Relaxed structures from a DFT study of these cases:
- bis(ethylcyclopentadienyl)ruthenium adsorbed on a full inhibitor layer of 2,2,6,6-tetramethyl-3,5-heptanedione (enol) (bound by Hthd → C11H19O2* + ½ H2; 1.9 per nm²) on bare Ru(0001)
- the reaction Ru(EtCp)2 → C14H17Ru* + H* (by C-H scission; Ru(EtCp)2 = bis(ethylcyclopentadienyl)ruthenium) at a full inhibitor layer of 2,2,6,6-tetramethyl-3,5-heptanedione (enol) (bound by Hthd → C11H19O2* + ½ H2; 1.9 per nm²) on bare Ru(0001)
- the reaction [C11H19O2]* + Ru(EtCp)2 → EtCp* + [C11H19O2]Ru(EtCp)* (Ru(EtCp)2 = bis(ethylcyclopentadienyl)ruthenium) at a full inhibitor layer of 2,2,6,6-tetramethyl-3,5-heptanedione (enol) (bound by Hthd → C11H19O2* + ½ H2; 1.9 per nm²) on bare Ru(0001)
- bis(ethylcyclopentadienyl)ruthenium adsorbed on a full inhibitor layer of 2,2,6,6-tetramethyl-3,5-heptanedione (enol) (bound by Hthd → C11H19O2* + ½ H2; 1.9 per nm²), less one molecule per cell, on bare Ru(0001)
- the reaction Ru(EtCp)2 → C14H17Ru* + H* (by C-H scission; Ru(EtCp)2 = bis(ethylcyclopentadienyl)ruthenium) at a full inhibitor layer of 2,2,6,6-tetramethyl-3,5-heptanedione (enol) (bound by Hthd → C11H19O2* + ½ H2; 1.9 per nm²), less one molecule per cell, on bare Ru(0001)

They can include metastable forms and reference structures, such as a clean host or a free molecule. Learned potentials proposed many of the starting structures, and made any amorphous part.

A slab (C47H75O6Ru101), relaxed in r2SCAN+rVV10 with the first 50 atoms held:
229
Lattice="13.485 0 0 -6.7425 11.6784 0 0 0 30" pbc="T T F"
Ru 0 1.557 6
Ru 2.697 1.557 6
Ru 5.394 1.557 6
Ru 8.091 1.557 6
Ru 10.788 1.557 6
Ru -1.349 3.893 6
Ru 1.348 3.893 6
Ru 4.045 3.893 6
Ru 6.742 3.893 6
Ru 9.439 3.893 6
Ru -2.697 6.229 6
Ru 0 6.229 6
Ru 2.697 6.229 6
Ru 5.394 6.229 6
Ru 8.091 6.229 6
Ru -4.046 8.564 6
Ru -1.349 8.564 6
Ru 1.348 8.564 6
Ru 4.045 8.564 6
Ru 6.742 8.564 6
Ru -5.394 10.9 6
Ru -2.697 10.9 6
Ru 0 10.9 6
Ru 2.697 10.9 6
Ru 5.394 10.9 6
Ru 1.348 0.779 8.126
Ru 4.045 0.779 8.126
Ru 6.742 0.779 8.126
Ru 9.439 0.779 8.126
Ru 12.136 0.779 8.126
Ru 0 3.114 8.126
Ru 2.697 3.114 8.126
Ru 5.394 3.114 8.126
Ru 8.091 3.114 8.126
Ru 10.788 3.114 8.126
Ru -1.349 5.45 8.126
Ru 1.348 5.45 8.126
Ru 4.045 5.45 8.126
Ru 6.742 5.45 8.126
Ru 9.439 5.45 8.126
Ru -2.697 7.786 8.126
Ru 0 7.786 8.126
Ru 2.697 7.786 8.126
Ru 5.394 7.786 8.126
Ru 8.091 7.786 8.126
Ru -4.046 10.121 8.126
Ru -1.349 10.121 8.126
Ru 1.348 10.121 8.126
Ru 4.045 10.121 8.126
Ru 6.742 10.121 8.126
Ru 4.038 3.892 10.24
Ru -2.684 6.23 10.244
Ru -0.007 6.226 10.241
Ru 2.701 6.23 10.243
Ru 5.401 6.234 10.243
Ru -1.35 8.549 10.244
Ru 1.348 8.57 10.238
Ru 4.046 8.558 10.21
Ru 6.736 8.564 10.243
Ru 2.697 10.897 10.248
Ru 10.806 1.546 10.282
Ru -0.013 1.555 10.285
Ru 2.699 1.552 10.258
Ru 5.386 1.555 10.251
Ru 8.08 1.555 10.253
Ru -1.348 3.906 10.27
Ru 1.33 3.884 10.259
Ru 6.748 3.898 10.252
Ru 9.445 3.894 10.251
Ru 8.099 6.23 10.266
Ru -4.04 8.575 10.259
Ru -5.381 10.909 10.257
Ru -2.691 10.908 10.252
Ru -0.009 10.912 10.261
Ru 5.394 10.899 10.27
Ru 1.354 0.782 12.293
Ru 6.687 0.803 12.329
Ru 9.394 0.776 12.291
Ru 2.689 3.12 12.273
Ru 10.784 3.096 12.307
Ru 5.379 3.157 12.276
Ru 8.091 3.155 12.274
Ru 1.379 5.462 12.271
Ru 4.056 5.474 12.261
Ru 6.766 5.466 12.28
Ru 9.425 5.469 12.294
Ru -2.708 7.78 12.295
Ru -0.013 7.785 12.272
Ru 2.686 7.778 12.26
Ru 5.367 7.765 12.313
Ru 8.115 7.764 12.286
Ru -4.022 10.122 12.29
Ru -1.318 10.079 12.325
Ru 1.345 10.069 12.275
Ru 6.812 10.094 12.318
Ru 12.128 0.696 12.397
Ru 0.007 3.145 12.358
Ru 4.041 10.09 12.39
Ru 4.005 0.833 12.487
Ru -1.337 5.464 12.536
H 8.512 0.39 14.061
O 6.194 1.021 14.326
H 4.71 4.178 14.329
C 4.61 9.241 14.314
O 11.782 0.039 14.391
O 10.7 3.031 14.4
O -0.063 3.621 14.353
H 1.909 6.601 14.38
O 6.934 9.604 14.427
H 1.488 9.653 14.448
C 4.183 10.712 14.412
C 3.889 0.147 14.512
C 4.897 1.267 14.479
C -0.487 4.867 14.535
O -1.355 10.009 14.473
H 2.151 4.835 14.562
C -1.945 5.197 14.605
H 6.316 3.5 14.739
H 3.841 8.604 14.724
C 5.922 8.945 14.816
H 9.805 1.36 14.92
H 2.602 2.798 14.871
H 6.657 6.203 14.923
H 2.972 0.455 14.99
C 9.093 0.55 15.012
H -0.247 7.645 15.025
C -2.3 10.613 15.036
C 5.305 3.674 15.113
C 10.747 4.094 15.06
C 1.817 5.745 15.071
H -2.13 6.127 15.119
H 8.008 7.295 15.188
H -4.255 8.858 15.266
H 8.171 4.593 15.351
C 1.936 9.853 15.441
C 3.011 10.928 15.404
C 4.638 2.378 15.537
H 8.402 2.863 15.55
H -2.691 8.057 15.451
C 0.389 5.628 15.569
H 4.404 6.716 15.563
C 7.101 6.899 15.642
H 8.291 0.82 15.703
C 3.165 2.653 15.805
H 2.287 8.894 15.824
H 5.374 4.38 15.944
H 2.51 5.929 15.894
C -0.094 7.026 15.92
C 8.531 3.826 16.037
C 6.095 7.989 16.005
C -3.423 8.69 15.953
H 1.114 10.191 16.075
H 2.673 1.852 16.355
H 3.07 3.566 16.396
C 10.001 4.081 16.396
C 4.808 7.276 16.409
C -2.805 10.03 16.354
H -4.75 11.01 16.377
H 7.369 6.344 16.544
H -1.017 7.016 16.498
H 0.663 7.516 16.537
H 0.702 3.746 16.608
H 9.683 6.212 16.569
H 6.399 1.806 16.681
H 10.572 2.007 16.713
H 11.23 0.02 16.804
C 5.326 1.923 16.836
C 0.387 4.761 16.839
H 4.043 7.956 16.786
H -3.799 8.187 16.846
H -0.828 9.269 16.822
C 3.611 11.052 16.812
H 7.914 3.85 16.94
H 7.558 9.296 16.929
C -3.896 10.848 17.038
H 4.926 0.976 17.191
C 10.08 5.393 17.162
H 5.034 6.561 17.206
C 6.628 8.804 17.191
H 3.903 10.07 17.19
C 10.544 2.94 17.265
H -0.606 4.714 17.283
C -1.632 9.808 17.314
H 3.196 0.136 17.399
H -2.388 5.644 17.467
H 5.916 9.567 17.508
H 2.875 11.47 17.504
H 0.141 0.109 17.583
H 5.164 2.671 17.617
H 11.554 3.146 17.624
H 1.067 5.19 17.581
H -1.234 10.754 17.687
H -4.258 10.301 17.91
H 6.81 8.135 18.037
H 9.897 2.812 18.137
H 9.474 5.312 18.069
H 1.554 2.318 18.215
H -1.972 9.22 18.172
C -0.04 0.76 18.425
C 0.704 1.932 18.756
C 12.409 0.616 19.396
H 4.931 11.504 19.427
H 3.533 2.452 19.812
H -3.19 11.233 19.811
C 0.131 2.529 19.924
H 0.079 4.645 19.992
H -5.124 9.386 20.148
H 4.944 1.46 20.17
C -0.972 1.702 20.318
Ru 0.857 0.52 20.407
H 1.634 3.948 20.39
C 0.557 3.824 20.542
C 4.271 2.215 20.581
C -3.936 11.235 20.591
H 4.864 3.108 20.783
C -4.959 10.255 20.769
H 11.87 1.868 21.168
C 2.679 0.545 21.619
C 3.582 1.716 21.846
C -5.728 10.627 21.913
C 0.22 3.95 22.022
H -0.859 3.935 22.185
H 3.004 2.526 22.3
H 6.909 10.091 22.31
C 1.566 0.159 22.434
H 0.601 4.887 22.43
H 4.344 1.437 22.586
H 0.652 3.122 22.586
H 1.208 0.695 23.301

A slab (C47H75O6Ru101), relaxed in r2SCAN+rVV10 with the first 50 atoms held:
229
Lattice="13.485 0 0 -6.7425 11.6784 0 0 0 30" pbc="T T F"
Ru 0 1.557 6
Ru 2.697 1.557 6
Ru 5.394 1.557 6
Ru 8.091 1.557 6
Ru 10.788 1.557 6
Ru -1.349 3.893 6
Ru 1.348 3.893 6
Ru 4.045 3.893 6
Ru 6.742 3.893 6
Ru 9.439 3.893 6
Ru -2.697 6.229 6
Ru 0 6.229 6
Ru 2.697 6.229 6
Ru 5.394 6.229 6
Ru 8.091 6.229 6
Ru -4.046 8.564 6
Ru -1.349 8.564 6
Ru 1.348 8.564 6
Ru 4.045 8.564 6
Ru 6.742 8.564 6
Ru -5.394 10.9 6
Ru -2.697 10.9 6
Ru 0 10.9 6
Ru 2.697 10.9 6
Ru 5.394 10.9 6
Ru 1.348 0.779 8.126
Ru 4.045 0.779 8.126
Ru 6.742 0.779 8.126
Ru 9.439 0.779 8.126
Ru 12.136 0.779 8.126
Ru 0 3.114 8.126
Ru 2.697 3.114 8.126
Ru 5.394 3.114 8.126
Ru 8.091 3.114 8.126
Ru 10.788 3.114 8.126
Ru -1.349 5.45 8.126
Ru 1.348 5.45 8.126
Ru 4.045 5.45 8.126
Ru 6.742 5.45 8.126
Ru 9.439 5.45 8.126
Ru -2.697 7.786 8.126
Ru 0 7.786 8.126
Ru 2.697 7.786 8.126
Ru 5.394 7.786 8.126
Ru 8.091 7.786 8.126
Ru -4.046 10.121 8.126
Ru -1.349 10.121 8.126
Ru 1.348 10.121 8.126
Ru 4.045 10.121 8.126
Ru 6.742 10.121 8.126
Ru 5.386 1.554 10.248
Ru 4.039 3.892 10.241
Ru -2.684 6.231 10.246
Ru -0.006 6.226 10.241
Ru 2.7 6.229 10.245
Ru 5.4 6.234 10.244
Ru -1.351 8.55 10.243
Ru 1.348 8.571 10.239
Ru 4.046 8.558 10.211
Ru 6.736 8.564 10.243
Ru 2.697 10.896 10.248
Ru 10.806 1.546 10.281
Ru -0.013 1.555 10.285
Ru 2.698 1.552 10.258
Ru 8.08 1.555 10.252
Ru -1.348 3.906 10.269
Ru 1.331 3.885 10.258
Ru 6.746 3.898 10.251
Ru 9.445 3.895 10.25
Ru 8.099 6.23 10.266
Ru -4.04 8.575 10.258
Ru -5.382 10.909 10.258
Ru -2.692 10.909 10.253
Ru -0.008 10.912 10.26
Ru 5.394 10.898 10.27
Ru 1.356 0.782 12.293
Ru 6.685 0.808 12.326
Ru 9.394 0.776 12.29
Ru 2.689 3.123 12.272
Ru 10.784 3.098 12.304
Ru 5.378 3.15 12.272
Ru 8.09 3.156 12.273
Ru 1.376 5.463 12.272
Ru 4.055 5.472 12.263
Ru 6.764 5.466 12.28
Ru 9.423 5.472 12.294
Ru -2.709 7.782 12.295
Ru -0.012 7.786 12.273
Ru 2.684 7.777 12.263
Ru 5.366 7.765 12.312
Ru 8.115 7.763 12.287
Ru -4.023 10.12 12.291
Ru -1.317 10.082 12.326
Ru 1.346 10.069 12.275
Ru 6.811 10.096 12.319
Ru 12.127 0.698 12.394
Ru 0.007 3.144 12.357
Ru 4.044 10.089 12.396
Ru 4.004 0.836 12.487
Ru -1.333 5.465 12.528
H 8.496 0.366 14.044
O 6.191 1.083 14.317
C 4.612 9.256 14.324
O 11.783 0.056 14.387
O 10.699 3.038 14.395
O -0.058 3.614 14.355
H 4.591 4.265 14.424
H 1.946 6.583 14.436
O 6.933 9.633 14.435
C 4.184 10.729 14.415
C 3.902 0.167 14.517
C 4.889 1.307 14.477
C -0.476 4.857 14.545
H 1.558 9.595 14.458
O -1.329 10.038 14.472
H 2.163 4.815 14.591
C -1.93 5.199 14.601
H 6.226 3.604 14.702
H 3.845 8.621 14.74
C 5.923 8.984 14.84
H 9.787 1.372 14.875
H 2.56 2.776 14.918
H 2.981 0.46 14.995
C 9.081 0.557 14.988
C 10.739 4.109 15.045
H 6.633 6.256 14.955
H -0.225 7.631 15.037
C -2.271 10.64 15.041
C 5.233 3.737 15.144
C 1.833 5.72 15.111
H -2.111 6.132 15.109
H 8 7.332 15.21
H 8.152 4.643 15.27
H -4.242 8.908 15.29
H -2.686 8.086 15.448
C 3.013 10.949 15.404
C 4.617 2.407 15.547
H 8.365 2.911 15.483
C 1.953 9.861 15.458
C 0.396 5.611 15.588
H 8.28 0.84 15.674
H 4.395 6.775 15.65
C 7.091 6.945 15.671
C 3.14 2.634 15.841
H 2.515 5.88 15.95
C -0.081 7.011 15.933
H 2.304 8.932 15.911
C 8.493 3.876 15.968
H 5.346 4.396 16.01
C 6.102 8.048 16.043
C -3.401 8.726 15.965
H 1.098 10.217 16.036
H 2.678 1.816 16.39
H 3.03 3.538 16.444
C 9.956 4.119 16.358
C -2.758 10.054 16.366
H -4.689 11.06 16.446
H 9.68 6.258 16.501
H -1.008 7.008 16.507
C 4.816 7.35 16.478
H 0.688 3.727 16.647
H 7.36 6.385 16.57
H 0.675 7.498 16.554
H 6.419 1.917 16.663
H 10.451 2.036 16.721
H 11.214 0.1 16.788
C 5.342 1.95 16.826
H -0.788 9.251 16.782
C 3.615 11.106 16.808
H 7.858 3.909 16.858
C 0.364 4.744 16.859
H 4.061 8.043 16.852
H -3.772 8.222 16.859
H 7.584 9.368 16.917
H 5.017 0.961 17.142
C 10.039 5.437 17.114
C -3.821 10.88 17.084
C 6.663 8.874 17.208
H 3.939 10.138 17.195
C 10.463 2.982 17.25
H -0.642 4.697 17.277
H 5.05 6.65 17.285
C -1.566 9.807 17.295
H 3.296 0.157 17.444
H -2.433 5.666 17.447
H 5.956 9.635 17.54
H 2.866 11.507 17.497
H 5.131 2.653 17.637
H 11.483 3.159 17.595
H 1.021 5.18 17.617
H 0.211 0.177 17.689
H -1.137 10.744 17.657
H 9.403 5.379 18.002
H -4.17 10.329 17.96
H 9.819 2.9 18.13
H 6.874 8.212 18.054
H -1.896 9.227 18.163
H 1.834 2.198 18.418
C 0.027 0.884 18.484
C 0.885 1.958 18.87
H 11.512 0.257 19.272
C 12.353 0.932 19.316
H 2.58 4.216 19.424
H 3.765 1.373 19.595
H -2.27 11.448 19.766
C 0.262 2.683 19.935
H 0.245 4.793 20.089
C 4.396 0.753 20.234
C -0.987 2.038 20.208
H -4.236 10.075 20.174
H 5.397 1.187 20.26
C 2.26 4.145 20.467
Ru 0.61 0.609 20.573
C 0.753 3.947 20.569
H 2.788 3.305 20.92
C -4.785 10.603 20.939
H 11.785 2.348 20.958
H 2.569 5.061 20.971
H 6.77 9.469 21.031
C 7.388 10.274 21.398
C 3.802 0.654 21.632
H 0.444 3.962 21.618
C 2.433 0.052 21.682
H 3.766 1.645 22.095
H 4.465 0.052 22.265
C -6.446 11.2 22.428
C 1.396 0.417 22.599
H 6.111 11.218 22.979
H 1.452 1.228 23.31

A slab (C33H57O6Ru100), relaxed in r2SCAN+rVV10 with the first 50 atoms held:
196
Lattice="13.485 0 0 -6.7425 11.6784 0 0 0 25" pbc="T T F"
Ru 0 1.557 6
Ru 2.697 1.557 6
Ru 5.394 1.557 6
Ru 8.091 1.557 6
Ru 10.788 1.557 6
Ru -1.349 3.893 6
Ru 1.348 3.893 6
Ru 4.045 3.893 6
Ru 6.742 3.893 6
Ru 9.439 3.893 6
Ru -2.697 6.229 6
Ru 0 6.229 6
Ru 2.697 6.229 6
Ru 5.394 6.229 6
Ru 8.091 6.229 6
Ru -4.046 8.564 6
Ru -1.349 8.564 6
Ru 1.348 8.564 6
Ru 4.045 8.564 6
Ru 6.742 8.564 6
Ru -5.394 10.9 6
Ru -2.697 10.9 6
Ru 0 10.9 6
Ru 2.697 10.9 6
Ru 5.394 10.9 6
Ru 1.348 0.779 8.126
Ru 4.045 0.779 8.126
Ru 6.742 0.779 8.126
Ru 9.439 0.779 8.126
Ru 12.136 0.779 8.126
Ru 0 3.114 8.126
Ru 2.697 3.114 8.126
Ru 5.394 3.114 8.126
Ru 8.091 3.114 8.126
Ru 10.788 3.114 8.126
Ru -1.349 5.45 8.126
Ru 1.348 5.45 8.126
Ru 4.045 5.45 8.126
Ru 6.742 5.45 8.126
Ru 9.439 5.45 8.126
Ru -2.697 7.786 8.126
Ru 0 7.786 8.126
Ru 2.697 7.786 8.126
Ru 5.394 7.786 8.126
Ru 8.091 7.786 8.126
Ru -4.046 10.121 8.126
Ru -1.349 10.121 8.126
Ru 1.348 10.121 8.126
Ru 4.045 10.121 8.126
Ru 6.742 10.121 8.126
Ru 5.389 1.553 10.248
Ru -1.348 3.903 10.243
Ru 1.35 3.882 10.219
Ru 4.041 3.893 10.249
Ru 6.748 3.896 10.246
Ru -2.711 6.239 10.238
Ru -4.042 8.573 10.244
Ru -1.349 8.561 10.248
Ru 4.043 8.568 10.233
Ru 6.735 8.567 10.245
Ru -0.016 1.538 10.26
Ru 2.703 1.554 10.262
Ru 8.084 1.563 10.254
Ru 10.804 1.56 10.276
Ru 9.444 3.889 10.256
Ru 0.016 6.233 10.263
Ru 2.678 6.23 10.264
Ru 5.394 6.235 10.251
Ru 8.085 6.231 10.255
Ru 1.361 8.578 10.252
Ru -5.383 10.905 10.252
Ru -2.689 10.907 10.268
Ru 0.001 10.908 10.255
Ru 2.704 10.904 10.258
Ru 5.387 10.898 10.276
Ru 1.366 0.769 12.284
Ru 6.717 0.804 12.314
Ru 9.416 0.809 12.291
Ru 0.022 3.118 12.272
Ru 2.723 3.115 12.275
Ru 5.38 3.155 12.278
Ru 8.094 3.16 12.274
Ru 10.852 3.154 12.337
Ru -1.366 5.515 12.31
Ru 4.061 5.466 12.29
Ru 6.741 5.458 12.29
Ru 9.404 5.467 12.291
Ru 5.376 7.746 12.288
Ru -2.724 7.787 12.281
Ru 0.026 7.8 12.282
Ru 2.679 7.789 12.294
Ru 8.105 7.76 12.283
Ru -4.043 10.109 12.282
Ru -1.315 10.099 12.315
Ru 1.368 10.093 12.29
Ru 6.792 10.097 12.325
Ru 12.146 0.731 12.365
Ru 4.025 0.786 12.417
Ru 1.331 5.43 12.43
Ru 4.048 10.1 12.474
H 8.624 0.889 14.05
O 0.902 4.026 14.003
O 11.9 0.259 14.363
O 6.447 1.13 14.385
O 11.401 3.319 14.446
O 6.875 9.766 14.448
O -1.272 10.098 14.442
C 0.46 5.209 14.459
C -1.019 5.459 14.482
C 4.542 9.543 14.519
C 4.221 11.006 14.478
C 4.167 0.397 14.625
H 1.533 10.14 14.601
H 10.113 1.775 14.712
H 5.255 4.235 14.691
C 5.266 1.349 14.805
H 3.073 4.835 14.761
H 3.039 6.595 14.789
C 9.309 1.081 14.922
C -1.927 4.443 14.991
H -1.196 6.417 14.959
H 3.758 8.97 14.994
C 5.862 9.271 15.004
H 3.27 0.724 15.131
H 6.829 3.544 15.096
H 9.002 3.862 15.104
H 9.064 5.625 15.082
H -2.994 8.309 15.102
C -2.141 10.756 15.052
H -4.398 9.372 15.157
H 0.884 7.784 15.269
H 3.084 2.909 15.45
C 2.772 5.697 15.357
H 6.363 6.559 15.353
H 7.816 7.543 15.352
C 3.085 11.438 15.438
C 5.824 3.725 15.477
H 8.599 1.547 15.608
C 1.927 10.465 15.58
C 9.227 4.741 15.709
C 1.281 5.693 15.669
C -3.574 8.969 15.753
C 5.15 2.425 15.898
C 6.945 7.27 15.945
C 0.888 7.091 16.119
H 2.195 9.568 16.139
H 1.097 10.952 16.097
C 10.667 4.678 16.23
C 3.715 2.706 16.318
H 5.894 4.401 16.334
H 3.346 5.681 16.285
H 4.235 7.39 16.33
C 6.097 8.496 16.306
C -2.698 10.094 16.312
H -2.497 6.827 16.424
H 1.268 3.678 16.514
H 8.527 4.78 16.548
H -0.875 8.939 16.491
H -0.09 7.105 16.593
H -3.998 8.388 16.573
H 11.353 0.607 16.738
H 10.488 2.558 16.651
H -4.389 11.433 16.704
C 0.994 4.691 16.803
H 7.717 9.85 16.786
C 3.726 11.654 16.819
H 7.01 1.825 16.868
H 3.27 1.888 16.879
H 7.281 6.771 16.859
H 1.612 7.455 16.854
H 3.697 3.587 16.96
C -2.52 5.934 17.038
C 4.831 8.005 16.995
C 5.945 1.863 17.097
H -0.064 4.692 17.057
C -1.538 9.518 17.127
C 10.796 3.464 17.158
C -3.54 10.983 17.22
C 6.849 9.422 17.267
H 4.018 10.703 17.262
H 5.622 0.859 17.372
H 4.208 8.819 17.365
H 9.752 0.451 17.495
H -1.664 3.327 17.51
H -1.578 5.864 17.583
H 6.208 10.24 17.602
H -0.952 10.312 17.595
H 3.797 0.097 17.672
H 1.555 4.968 17.7
H -3.314 6.069 17.779
H 5.113 7.39 17.854
H -1.929 8.874 17.919
H 5.797 2.518 17.96
H 10.154 3.616 18.029
H -3.937 10.373 18.034
H 7.172 8.856 18.146

A slab (C47H75O6Ru101), relaxed in r2SCAN+rVV10 with the first 50 atoms held:
229
Lattice="13.485 0 0 -6.7425 11.6784 0 0 0 30" pbc="T T F"
Ru 0 1.557 6
Ru 2.697 1.557 6
Ru 5.394 1.557 6
Ru 8.091 1.557 6
Ru 10.788 1.557 6
Ru -1.349 3.893 6
Ru 1.348 3.893 6
Ru 4.045 3.893 6
Ru 6.742 3.893 6
Ru 9.439 3.893 6
Ru -2.697 6.229 6
Ru 0 6.229 6
Ru 2.697 6.229 6
Ru 5.394 6.229 6
Ru 8.091 6.229 6
Ru -4.046 8.564 6
Ru -1.349 8.564 6
Ru 1.348 8.564 6
Ru 4.045 8.564 6
Ru 6.742 8.564 6
Ru -5.394 10.9 6
Ru -2.697 10.9 6
Ru 0 10.9 6
Ru 2.697 10.9 6
Ru 5.394 10.9 6
Ru 1.348 0.779 8.126
Ru 4.045 0.779 8.126
Ru 6.742 0.779 8.126
Ru 9.439 0.779 8.126
Ru 12.136 0.779 8.126
Ru 0 3.114 8.126
Ru 2.697 3.114 8.126
Ru 5.394 3.114 8.126
Ru 8.091 3.114 8.126
Ru 10.788 3.114 8.126
Ru -1.349 5.45 8.126
Ru 1.348 5.45 8.126
Ru 4.045 5.45 8.126
Ru 6.742 5.45 8.126
Ru 9.439 5.45 8.126
Ru -2.697 7.786 8.126
Ru 0 7.786 8.126
Ru 2.697 7.786 8.126
Ru 5.394 7.786 8.126
Ru 8.091 7.786 8.126
Ru -4.046 10.121 8.126
Ru -1.349 10.121 8.126
Ru 1.348 10.121 8.126
Ru 4.045 10.121 8.126
Ru 6.742 10.121 8.126
Ru -1.351 3.903 10.235
Ru 1.353 3.883 10.224
Ru 4.04 3.896 10.248
Ru 6.751 3.897 10.242
Ru 9.439 3.893 10.242
Ru -2.71 6.246 10.233
Ru 0.01 6.244 10.249
Ru 5.395 6.237 10.244
Ru 4.044 8.546 10.209
Ru -1.349 8.565 10.243
Ru 1.355 8.57 10.243
Ru 6.734 8.562 10.246
Ru -0.007 1.539 10.298
Ru 2.692 1.545 10.284
Ru 5.391 1.552 10.264
Ru 8.085 1.558 10.251
Ru 10.799 1.556 10.27
Ru 2.68 6.225 10.258
Ru 8.087 6.231 10.252
Ru -4.042 8.58 10.251
Ru -5.378 10.924 10.261
Ru -2.692 10.913 10.279
Ru 0.001 10.911 10.256
Ru 2.712 10.899 10.255
Ru 5.395 10.893 10.258
Ru 6.736 0.809 12.317
Ru 9.426 0.801 12.283
Ru 2.741 3.142 12.276
Ru 8.115 3.149 12.264
Ru 10.822 3.132 12.298
Ru 0.011 3.198 12.288
Ru 5.382 3.16 12.272
Ru -1.384 5.511 12.296
Ru 4.04 5.466 12.278
Ru 6.743 5.46 12.268
Ru 9.417 5.47 12.274
Ru -2.729 7.809 12.284
Ru 0.013 7.797 12.276
Ru 2.677 7.766 12.27
Ru 5.372 7.774 12.321
Ru 8.127 7.769 12.279
Ru -4.029 10.126 12.292
Ru -1.316 10.1 12.317
Ru 1.374 10.096 12.289
Ru 6.813 10.101 12.305
Ru 12.074 0.68 12.386
Ru 4.059 0.791 12.446
Ru 1.334 5.432 12.405
Ru 4.05 10.06 12.393
Ru 1.353 0.815 12.502
H -0.086 1.618 13.219
O 0.822 4.19 14.07
H 8.83 0.924 14.191
H 1.227 10.522 14.246
O 11.849 0.014 14.348
O 6.578 1.188 14.39
O 11.344 3.157 14.353
H 5.222 4.295 14.425
C 4.693 9.263 14.416
O 7.012 9.703 14.414
O -1.206 10.086 14.438
C 4.226 10.703 14.394
C 0.207 5.301 14.462
C -1.275 5.386 14.475
H 7.031 6.376 14.603
C 4.321 0.44 14.664
H 6.844 3.615 14.708
H 2.572 7.027 14.711
C 1.196 1.095 14.795
C 5.386 1.422 14.789
C 6.046 9.001 14.841
H 2.12 1.639 14.914
C -2.115 4.293 14.901
H 8.699 4.857 14.868
H -1.574 6.31 14.948
H 8.291 7.569 14.943
H 3.959 8.606 14.861
H 1.328 0.033 15.015
H 2.873 5.321 15.024
H 2.047 9.083 14.978
C 9.398 0.772 15.143
H 8.968 3.138 15.13
H 0.123 7.965 15.085
C 1.828 10.139 15.104
C -1.959 10.815 15.109
H 3.452 0.748 15.222
H 10.259 1.426 15.152
C 5.89 3.842 15.178
H 3.235 3.226 15.291
C 3.044 11.005 15.338
C 2.382 6.211 15.418
C 7.449 7.025 15.381
H 12.635 1.411 15.492
H 4.779 6.591 15.463
C 9.022 4.116 15.604
C 0.901 6.006 15.635
H -2.453 8.313 15.571
H -3.989 9.177 15.59
H 0.188 2.811 15.66
C 0.152 1.732 15.754
C 5.25 2.604 15.771
H 8.666 1.078 15.891
H 6.055 4.597 15.946
C 6.378 7.957 15.927
H 1.127 10.247 15.932
C 0.274 7.343 15.975
C 10.432 4.415 16.098
H -3.357 6.549 16.093
C 3.829 2.966 16.172
H 7.827 6.397 16.187
C -3.084 8.97 16.168
C 5.181 7.121 16.326
H 8.328 4.138 16.448
H 2.827 6.463 16.379
H -0.68 7.236 16.486
C -2.353 10.274 16.48
H 3.314 2.182 16.723
H 10.901 2.357 16.686
H 1.368 4.178 16.686
H 0.945 7.875 16.653
H 7.098 2.018 16.771
H 3.866 3.852 16.814
C 0.768 5.071 16.845
C -3.06 5.767 16.784
H 4.398 7.732 16.774
H -0.4 9.376 16.789
C 3.51 10.839 16.794
H -4.205 11.378 16.776
C 6.056 2.208 17.025
H -0.264 4.767 17.019
H 7.755 9.288 16.982
H 3.816 9.811 17.002
H 6.401 10.95 16.988
H 4.343 11.505 17.022
C 10.821 3.349 17.12
H 5.484 6.38 17.071
H -3.369 8.471 17.096
C 0.435 1.305 17.179
H -2.093 6.021 17.221
C 6.937 8.607 17.197
C -1.097 10.013 17.315
C -3.276 11.152 17.294
H 5.648 1.324 17.513
H 2.689 11.09 17.474
H 3.929 0.411 17.597
H -1.722 3.561 17.625
H 9.694 5.751 17.599
H -0.592 10.947 17.571
C -6.548 11.649 17.602
H 6.018 3.033 17.742
H 1.129 5.582 17.742
H 6.16 9.14 17.748
H 7.314 7.811 17.846
H 10.034 3.333 17.873
C 1.175 1.929 18.235
H -1.384 9.518 18.247
H -3.533 10.614 18.206
H 1.515 2.951 18.263
C -5.864 11.393 18.829
H 9.933 1.722 19.005
C 1.49 0.945 19.229
Ru -0.633 1.115 19.289
H -5.799 10.447 19.348
H -0.271 4.429 19.518
H 10.702 4.262 19.633
C 10.707 1.502 19.721
H 3.923 10.941 19.772
C 11.084 0.19 20.133
H 2.097 1.101 20.109
C 11.484 2.459 20.45
C -0.828 4.707 20.414
H -0.993 5.787 20.408
C -2.151 3.95 20.464
C 12.099 0.325 21.131
C 12.348 1.719 21.316
H -0.201 4.47 21.276
H 10.792 4.228 21.377
H 5.855 11.196 21.647
H -0.421 2.144 22.004
